Relaxed surfaces of MgSr2Cl6 (P-3)

Miller indices refer to the conventional cell with roughly a = 7.0 Å, c = 4.9 Å. A slab's termination, or an adsorbate's site, needn't be the most stable one. Unless it was free, the lattice is the bulk crystal's, which may come from another functional.

A (0001) slab (18 Cl, 3 Mg and 6 Sr atoms), relaxed in r2SCAN+rVV10 with the first 9 atoms held:
27
Lattice="7.0209 0 0 -3.5105 6.0803 0 0 0 27.7193" pbc="T T F"
Sr 0 4.054 12.635
Cl 2.169 0.564 12.654
Cl 5.448 1.597 12.654
Cl 2.914 3.92 12.654
Mg 0 0 13.86
Sr 3.51 2.027 15.084
Cl 0.596 2.161 15.065
Cl -1.937 4.484 15.065
Cl 1.341 5.516 15.065
Cl 2.106 0.464 7.556
Cl 5.566 1.592 7.556
Cl 2.859 4.024 7.556
Sr 0 4.054 8.013
Mg 0 0 8.761
Sr 3.51 2.027 9.972
Cl 0.622 2.119 10.133
Cl -1.987 4.482 10.133
Cl 1.364 5.56 10.133
Cl 2.146 0.521 17.587
Cl 5.497 1.598 17.587
Cl 2.888 3.961 17.587
Sr 0 4.054 17.747
Mg 0 0 18.958
Sr 3.51 2.027 19.706
Cl 0.652 2.056 20.164
Cl -2.056 4.488 20.164
Cl 1.404 5.617 20.164
